Relaxed structures: amorphous Si40Y28Al22B10 oxynitride with 15% N

A learned potential made each cell by melting and quenching, and DFT then relaxed it at 0 K.

A cell of the glass, with its volume free (Al8B4N9O51Si15Y11), relaxed in r2SCAN+rVV10:
98
Lattice="10.6938 0 0 0 10.6938 0 0 0 10.6938" pbc="T T T"
O 3.422 2.47 0.067
Y 9.191 7.508 0.108
O 5.349 7.567 0.052
O 7.421 5.863 0.189
O 8.639 2.791 0.324
O 5.421 10.332 0.261
O 5.197 5.022 1.055
O 5.851 2.146 1.189
O 2.249 8.676 1.247
O 1.178 3.213 1.434
Al 6.419 0.448 1.516
Al 4.152 2.455 1.68
Y 7.25 4.008 1.691
Y 4.482 8.775 1.719
O 8.157 0.091 1.768
O 9.471 6.121 1.847
B 4.156 5.244 1.985
O 10.109 9.029 2.048
Y 9.972 1.887 2.053
O 3.429 0.999 2.27
O 3.505 4.048 2.281
O 7.788 8.176 2.398
N 4.023 6.492 2.63
Al 1.108 9.182 2.566
Si 8.687 9.555 2.772
O 5.645 10.283 2.831
Si 8.455 6.735 2.929
Al 1.698 3.726 3.104
O 7.245 5.675 3.137
N 0.986 0.261 3.232
O 7.997 2.412 3.162
Si 2.532 0.981 3.645
O 1.66 5.428 3.637
N 10.625 3.21 3.812
O 5.818 3.504 3.833
Si 2.788 6.632 3.828
N 1.95 8.141 3.908
O 2.457 2.515 4.117
O 9.214 6.965 4.327
Si 6.942 2.49 4.407
N 8.839 10.001 4.389
Al 5.135 10.607 4.477
Al 10.498 0.018 4.647
Y 5.611 5.591 4.59
O 3.432 0.181 4.729
Y 10.491 5.273 4.906
O 6.345 1.089 5.039
O 5.247 9.001 5.083
B 0.072 2.735 5.156
N 3.633 6.413 5.281
Si 1.436 8.255 5.53
O 10.352 1.474 5.681
O 6.957 7.074 5.658
O 7.692 3.007 5.796
N 0.483 9.556 5.875
O 0.523 7.006 5.992
O 0.549 3.568 6.175
Y 9.059 8.179 6.195
Si 6.082 8.292 6.209
Y 8.101 0.806 6.784
O 5.775 4.822 6.762
Si 3.578 6.975 6.822
O 2.612 8.366 6.812
O 8.948 5.139 6.884
Al 7.425 4.192 7.073
O 7.063 9.27 7.057
B 0.247 10.102 7.169
O 4.997 7.707 7.363
O 9.65 10.142 7.573
Y 0.792 2.198 7.926
N 3.254 5.687 7.886
O 1.329 10.67 7.856
Si 4.66 4.666 7.996
Al 2.832 9.777 8.044
O 4.284 3.132 8.14
Si 9.69 5.722 8.245
O 0.611 5.858 8.234
O 4.31 10.668 8.226
O 9.406 2.224 8.323
O 9.013 7.151 8.476
O 7.244 3.456 8.683
N 7.158 0.637 8.909
Si 1.975 5.512 9.006
Y 5.688 9.133 9.128
O 5.429 5.363 9.239
Y 5.15 1.672 9.418
Si 8.687 3.179 9.435
O 9.486 4.622 9.429
O 1.78 3.95 9.465
O 2.99 8.765 9.459
B 7.851 10.402 9.527
O 0.904 1.666 10.079
O 0.371 8.263 10.105
O 7.984 9.246 10.062
O 2.219 6.422 10.343
Si 1.893 8.054 10.439
Si 5.866 6.044 10.609
Si 1.825 2.807 10.686

A cell of the glass, with its volume free (Al9B4N9O51Si15Y10), relaxed in r2SCAN+rVV10:
98
Lattice="10.8251 0 0 0 10.8251 0 0 0 10.8251" pbc="T T T"
Si 1.255 1.194 0.125
O 3.001 6.617 0.123
Si 9.221 0.441 0.173
O 5.242 2.51 0.219
O 10.66 4.866 0.162
N 9.661 9.617 0.299
Y 4.035 0.509 0.629
O 10.538 1.358 0.628
O 1.786 10.541 0.619
O 2.433 2.129 0.718
Si 6.449 5.491 0.674
O 6.294 7.132 0.696
O 1.225 7.92 0.769
O 7.833 0.593 1.002
Al 0.456 9.478 1.183
Y 7.226 9.043 1.296
O 5.004 9.584 1.57
Y 3.896 3.667 1.739
Si 10.597 4.391 1.676
Y 7.126 2.446 1.941
N 6.365 4.645 2.123
N 9.341 3.409 2.189
O 1.301 3.932 2.375
O 4.991 1.528 2.492
O 10.588 5.852 2.54
Y 2.123 6.674 2.487
O 0.05 9.889 2.841
O 3.867 5.554 2.854
Si 4.588 8.801 2.974
O 8.345 8.246 3.093
O 3.042 8.436 3.102
O 5.618 7.613 3.223
Al 5.58 5.81 3.409
O 2.811 0.502 3.483
B 8.986 3.516 3.52
Si 4.352 0.685 3.75
Al 9.372 9.683 3.757
O 7.964 10.726 3.783
O 7.824 2.953 4.038
Si 1.553 3.652 4.023
O 3.141 3.228 4.056
O 4.994 10.022 4.067
Si 10.468 5.732 4.18
O 9.582 4.365 4.501
Si 8.162 7.372 4.493
Y 1.032 0.247 4.7
O 0.672 2.496 4.691
O 5.417 4.114 4.731
N 1.302 5.295 4.651
N 7.05 6.037 4.767
N 9.783 7.045 4.813
O 4.923 1.504 5.049
Al 7.144 4.214 5.11
Si 4.329 3.039 5.211
O 10.164 9.803 5.348
Y 6.803 10.398 5.529
N 7.588 8.273 5.869
O 4.959 7.134 6.246
Si 1.428 5.983 6.291
Si 6.54 6.959 6.271
O 1.582 7.608 6.271
O 3.815 3.133 6.663
O 7.758 3.914 6.663
O 1.819 0.404 6.753
Y 9.956 3.6 6.776
Y 10.15 8.046 6.77
O 10.818 5.632 6.915
O 7.726 0.593 7.123
O 2.633 5.513 7.28
O 4.886 9.784 7.253
O 10.254 1.326 7.369
O 1.252 2.996 7.561
Y 3.443 7.845 7.553
Si 1.063 1.373 7.762
Al 2.777 3.831 7.805
O 6.981 6.328 7.767
Si 9.018 0.404 8.004
O 9.561 9.69 8.189
Al 7.453 4.538 8.346
B 4.891 10.451 8.327
O 6.048 3.568 8.679
O 9.218 4.245 8.652
O 9.783 7.13 9.154
O 1.274 1.084 9.329
O 3.425 3.454 9.33
O 4.782 7.053 9.328
O 2.147 8.187 9.321
O 4.799 0.169 9.446
O 8.842 0.966 9.508
Al 6.657 7.053 9.529
Al 9.183 8.692 9.627
Si 4.952 3.582 9.814
Al 9.462 5.509 9.841
O 7.426 8.618 9.781
N 7.577 5.461 10.185
B 4.205 6.27 10.317
B 2.082 7.654 10.524
N 4.856 5.054 10.764

A cell of the glass, with its volume free (Al8B4N9O53Si16Y11), relaxed in r2SCAN+rVV10:
101
Lattice="10.8184 0 0 0 10.8184 0 0 0 10.8184" pbc="T T T"
B 10.708 7.812 0.005
B 8.554 3.456 0.089
O 7.533 4.539 0.053
O 0.153 0.022 0.152
O 9.914 4.176 0.176
Y 2.784 6.371 0.212
O 2.152 4.113 0.269
O 5.91 9.092 0.296
Si 4.428 8.726 0.879
O 0.642 8.441 0.969
O 4.651 4.705 1.103
B 7.151 1.886 1.183
N 8.309 2.617 1.265
O 4.094 2.298 1.447
Y 6.326 6.163 1.358
O 4.402 7.252 1.553
Si 0.204 9.931 1.614
Y 7.476 9.862 1.671
Al 1.764 4.003 2.009
O 4.052 9.827 2.022
O 0.785 2.528 2.127
O 9.531 10.023 2.133
O 6.706 1.061 2.224
Si 4.454 3.569 2.388
O 7.409 7.863 2.357
O 0.559 5.178 2.458
Y 9.642 3.762 2.594
O 1.275 10.263 2.819
N 7.838 5.422 3.056
N 5.885 3.512 3.278
N 3.069 3.998 3.35
O 1.889 7.412 3.286
O 9.838 7.356 3.284
Si 8.284 7.02 3.465
Si 4.345 10.3 3.528
Al 0.479 6.49 3.583
Al 6.804 2.037 3.713
Y 1.917 1.695 3.824
O 3.923 0.962 3.878
O 5.923 9.965 3.924
Al 1.767 8.95 3.973
O 8.524 2.365 4.098
Si 6.593 4.856 4.13
O 5.272 5.814 4.343
O 3.387 9.416 4.598
O 10.275 3.933 4.886
Al 3.858 4.896 4.853
O 7.76 7.384 4.95
O 6.443 1.281 5.304
Si 8.774 3.47 5.338
O 0.317 6.271 5.399
Si 6.38 10.488 5.445
O 0.554 0.817 5.507
N 7.372 4.345 5.536
O 1.013 8.832 5.573
O 7.916 10.012 5.777
O 4.58 3.644 5.949
N 2.367 2.612 6.119
O 2.866 5.596 6.236
Al 8.098 8.324 6.289
Si 0.394 7.58 6.357
Al 3.564 9.533 6.406
B 3.712 2.79 6.543
O 5.32 9.88 6.479
Y 0.788 4.296 6.624
Y 9.419 0.708 6.731
Si 1.522 1.245 6.766
O 8.908 2.764 6.783
O 9.733 7.944 7.007
Y 6.501 2.937 7.052
N 2.622 0.046 7.286
O 3.734 7.989 7.288
Si 2.886 6.607 7.547
O 1.281 7.062 7.635
O 4.326 2.119 7.665
O 0.528 1.919 7.874
O 7.423 8.234 7.911
O 7.332 1.048 8.114
O 10.023 10.501 8.437
Si 3.594 0.779 8.484
O 6.237 4.271 8.718
Al 8.899 7.627 8.665
O 0.422 4.432 8.807
O 3.3 5.92 8.938
Y 5.415 8.634 8.917
N 8.832 5.828 8.985
O 4.73 10.68 9.068
Si 7.223 5.329 9.454
Si 7.677 1.342 9.635
O 2.789 1.683 9.608
O 8.718 2.616 9.687
Si 10.235 5.26 9.765
O 6.369 6.633 9.932
Si 9.804 10.165 9.957
Y 0.771 2.484 10.085
N 9.665 8.472 10.118
Y 4.382 3.133 10.35
O 8.328 0.002 10.396
O 3.495 8.457 10.393
O 0.295 6.502 10.495
O 6.461 1.739 10.711

A cell of the glass, with its volume free (Al9B3N9O51Si15Y11), relaxed in r2SCAN+rVV10:
98
Lattice="10.6612 0 0 0 10.6612 0 0 0 10.6612" pbc="T T T"
Y 0.36 5.428 0.116
O 5.723 3.266 0.336
O 2.075 9.159 0.626
Si 6.119 4.809 0.87
Al 0.466 8.519 0.926
Y 4.464 9.108 0.918
O 0.238 3.206 1.145
O 7.481 1.55 1.189
Si 1.42 2.089 1.277
Si 3.62 6.247 1.338
O 2.961 2.672 1.631
O 8.216 7.153 1.584
N 2.292 5.291 1.663
O 10.061 9.707 1.694
O 4.49 0.358 1.769
O 7.377 4.748 1.882
N 4.876 5.254 1.94
Y 7.881 10.218 1.887
N 0.285 7.058 1.98
Y 8.77 3.115 2.412
O 3.599 7.588 2.376
N 1.334 0.909 2.473
Al 3.408 4.033 2.639
Si 9.442 6.876 2.69
Si 10.571 0.153 2.825
O 9.309 1.129 2.813
O 6.061 8.706 2.781
Al 1.15 5.796 3.086
Y 3.354 0.889 3.446
N 9.903 5.279 3.406
Y 6.708 6.426 3.444
B 3.495 7.132 3.707
O 4.401 2.917 3.77
O 7.166 2.829 3.912
O 8.701 7.636 3.92
O 1.996 4.124 4.015
O 7.623 10.236 4.15
N 2.208 6.834 4.27
Si 6.293 9.358 4.26
O 10.536 10.091 4.267
O 4.625 6.802 4.379
Si 5.794 2.984 4.662
B 9.495 4.84 4.721
O 5.102 10.34 4.837
O 1.484 1.711 5.197
Si 1.218 3.319 5.237
O 2.21 9.533 5.167
O 10.316 3.836 5.316
O 8.292 5.262 5.279
O 5.702 4.47 5.389
O 6.585 8.223 5.41
Si 1.77 7.957 5.478
Al 0.911 0.048 5.57
Y 8.992 9.057 5.633
O 5.561 1.943 5.926
O 0.212 7.791 5.954
Y 3.709 5.664 6.129
Si 5.451 0.398 6.336
Al 7.013 5.011 6.473
O 1.983 3.813 6.636
O 2.594 7.387 6.774
N 10.476 10.329 6.936
O 6.711 10.385 7.138
O 5.971 6.277 7.202
Al 6.448 8.049 7.197
O 4.168 10.646 7.197
O 7.549 4.126 7.819
O 8.129 8.177 7.783
O 0.549 2.038 8.133
Si 1.895 2.942 8.114
Y 0.558 8.242 8.174
Si 10.309 0.619 8.305
O 3.312 2.323 8.433
O 3.683 5.438 8.433
Si 3.97 9.531 8.371
N 5.114 8.314 8.452
O 2.358 9.368 8.471
O 8.777 0.876 8.744
B 2.397 5.449 8.934
Al 7.298 10.649 8.878
Al 5.022 6.519 9.05
O 1.694 4.233 9.157
Si 7.843 4.681 9.28
O 1.671 6.507 9.31
O 6.251 1.348 9.455
O 9.168 5.573 9.479
O 0.263 10.323 9.494
O 3.956 10.388 9.823
N 6.494 5.623 10.005
Y 8.162 7.593 10.028
Al 1.955 10.337 9.986
O 8.15 3.354 10.202
O 10.291 7.839 10.173
Y 4.084 1.833 10.401
O 7.228 9.603 10.377
O 1.889 1.374 10.532
Si 7 2.274 10.537
O 4.141 6.954 10.634

A cell of the glass, with its volume free (Al8B4N9O51Si15Y11), relaxed in r2SCAN+rVV10:
98
Lattice="10.7552 0 0 0 10.7552 0 0 0 10.7552" pbc="T T T"
O 9.894 4.699 0.256
Si 5.807 2.345 0.464
B 4.78 9.399 0.47
Y 7.663 5.064 0.568
O 6.173 9 0.698
Si 2.66 1.919 0.834
O 4.307 1.893 0.874
O 2.245 3.551 0.898
O 8.162 7.369 1.021
O 9.452 9.854 1.119
O 1.014 9.551 1.28
O 6.968 2.422 1.638
N 3.941 9.582 1.599
B 10.528 9.712 1.935
Si 2.428 10.079 2.015
O 2.252 0.978 2.074
O 10.72 2.386 2.102
Y 0.352 4.458 2.213
O 8.98 4.982 2.648
Y 7.85 9.052 2.734
O 6.488 0.128 2.797
O 4.317 6.149 2.76
O 6.63 5.73 2.92
Si 7.168 1.555 3.022
B 5.57 6.669 2.976
O 5.859 7.944 3.225
O 10.351 9.544 3.272
O 8.707 1.369 3.48
Si 10.212 1.97 3.55
O 2.311 9.72 3.625
O 4.024 3.591 3.702
Si 8.071 5.762 3.71
Y 4.729 9.813 3.845
Si 3.63 5.201 3.903
N 1.939 5.373 3.884
O 8.688 7.269 3.982
O 6.457 2.452 4.177
O 0.444 1.006 4.433
O 10.324 3.376 4.395
Si 4.933 2.616 4.64
Al 0.839 9.987 4.57
O 4.159 1.203 4.772
O 7.275 9.512 4.894
O 8.048 5.083 5.217
N 4.39 5.63 5.394
Al 9.671 7.59 5.424
Si 1.474 5.695 5.46
O 10.545 5.984 5.51
Al 9.608 4.383 5.589
Y 2.178 1.759 5.691
O 0.018 8.891 5.742
O 4.233 8.925 5.767
O 4.923 3.318 6.14
Al 4.493 7.263 6.246
O 1.557 4.225 6.315
Si 7.165 8.803 6.31
O 1.698 10.543 6.263
B 4.934 4.768 6.388
O 2.109 6.81 6.418
O 6.289 7.432 6.445
O 8.597 8.026 6.756
N 9.833 3.847 7.303
Al 0.55 9.688 7.276
O 6.645 9.886 7.452
O 7.684 2.067 7.612
Si 0.741 3.792 7.702
N 5.483 5.109 7.66
O 3.798 1.168 7.781
N 1.272 2.175 7.836
Y 7.685 6.14 7.821
Y 4.403 9.797 7.826
O 4.172 7.504 8.021
Y 5.734 3.011 8.377
Si 8.757 3.056 8.353
O 10.236 10.587 8.455
Y 2.146 6.938 8.615
O 1.188 8.788 8.606
Si 2.72 1.886 8.753
Y 7.898 0.224 8.935
Al 5.001 6.252 9.049
O 9.656 6.524 9.002
O 3.528 3.249 9.135
O 7.839 4.186 9.061
N 1.13 4.759 9.058
Al 0.297 1.263 9.2
O 9.528 2.105 9.454
O 8.15 8.938 9.663
N 6.589 6.674 9.785
Si 10.64 5.617 9.932
O 4.459 9.538 9.915
O 6.331 1.392 9.992
O 3.579 5.867 9.995
N 1.946 1.271 10.144
Al 2.69 4.41 10.161
Y 10.298 8.57 10.165
Si 7.181 8.005 10.608
O 5.799 3.858 10.651
O 0.79 6.764 10.683

A cell of the glass, with its volume free (Al9B4N10O53Si16Y11), relaxed in r2SCAN+rVV10:
103
Lattice="11.0574 0 0 0 11.0574 0 0 0 11.0574" pbc="T T T"
O 10.316 4.329 0.14
Si 8.643 9.857 0.072
O 2.931 10.421 0.068
N 7.017 6.651 0.29
Si 2.939 8.838 0.632
O 2.277 5.081 0.653
O 8.146 0.072 0.943
Al 4.366 11.002 0.98
O 1.466 8.469 1.122
N 9.161 8.607 1.08
Si 8.103 7.295 1.405
Si 3.003 2.296 1.571
Y 8.809 3.987 1.594
Al 10.919 8.794 1.816
O 4.093 9.376 1.831
O 7.168 2.33 1.89
B 2.603 4.889 1.915
O 9.289 6.187 1.855
O 1.493 1.921 1.955
N 9.811 1.974 2.001
Si 8.326 1.19 2.081
O 4.163 1.29 2.097
O 3.392 3.735 2.272
O 0.133 10.382 2.67
Al 0.148 1.217 2.801
B 10.223 6.416 2.841
O 7.324 7.373 2.885
O 2.141 5.662 2.962
Y 5.557 3.22 3.066
O 10.75 7.613 3.146
O 7.422 4.666 3.319
O 5.113 5.674 3.289
O 10.61 5.271 3.495
O 8.094 0.439 3.553
Al 4.056 9.431 3.647
Si 6.754 6.084 3.696
O 2.435 9.891 3.918
O 5.643 10.173 3.954
Si 1.079 5.225 4.107
Si 0.963 10.349 4.184
Si 6.707 0.269 4.471
O 4.222 7.928 4.526
N 0.663 0.93 4.565
O 1.275 3.751 4.596
N 5.962 1.75 4.659
Si 4.666 6.392 4.726
O 3.593 2.229 4.844
Al 1.848 2.241 5.249
O 11.054 9.468 5.173
O 1.156 6.501 5.272
N 6.287 6.473 5.318
B 4.756 1.829 5.447
O 3.56 5.506 5.5
Y 9.595 0.291 5.671
Al 10.866 7.777 5.751
O 7.427 10.579 5.761
O 9.366 2.439 5.892
O 9.213 7.396 6.111
Y 5.862 8.932 6.078
O 4.013 10.151 6.279
Si 2.39 6.086 6.489
O 4.823 1.56 6.819
B 9.096 3.191 6.87
O 1.729 2.283 6.98
O 1.48 4.896 7.099
Y 7.711 6.072 7.203
Si 4.382 0.111 7.448
O 0.289 8.009 7.454
N 2.964 7.145 7.614
O 6.977 8.086 7.679
O 9.782 10.983 7.78
Si 1.907 3.539 7.934
N 8.76 3.954 7.902
Y 9.088 8.73 8.224
O 5.616 10.365 8.207
Si 1.635 7.881 8.397
O 3.4 3.869 8.533
O 3.49 0.65 8.692
O 8.99 6.756 8.909
O 6.119 5.848 8.995
O 1.976 9.306 8.983
O 6.797 1.775 9.057
O 0.906 3.714 9.182
Si 10.312 0.454 9.262
Al 8.155 2.853 9.307
Y 10.566 5.431 9.421
Al 6.546 0.071 9.537
Al 2.192 10.898 9.542
N 0.785 0.864 9.62
Y 4.685 2.49 9.647
O 1.233 6.789 9.579
Y 5.965 8.034 9.645
O 9.432 1.755 9.79
Y 3.235 5.729 9.906
N 7.484 9.611 9.953
O 9.974 10.154 10.19
O 7.659 4.064 10.527
Si 6.513 5.261 10.5
O 5.42 0.475 10.821
O 3.821 7.827 10.758
O 5.109 4.466 10.864
O 2.977 2.33 11.03
Y 0.484 2.552 10.972
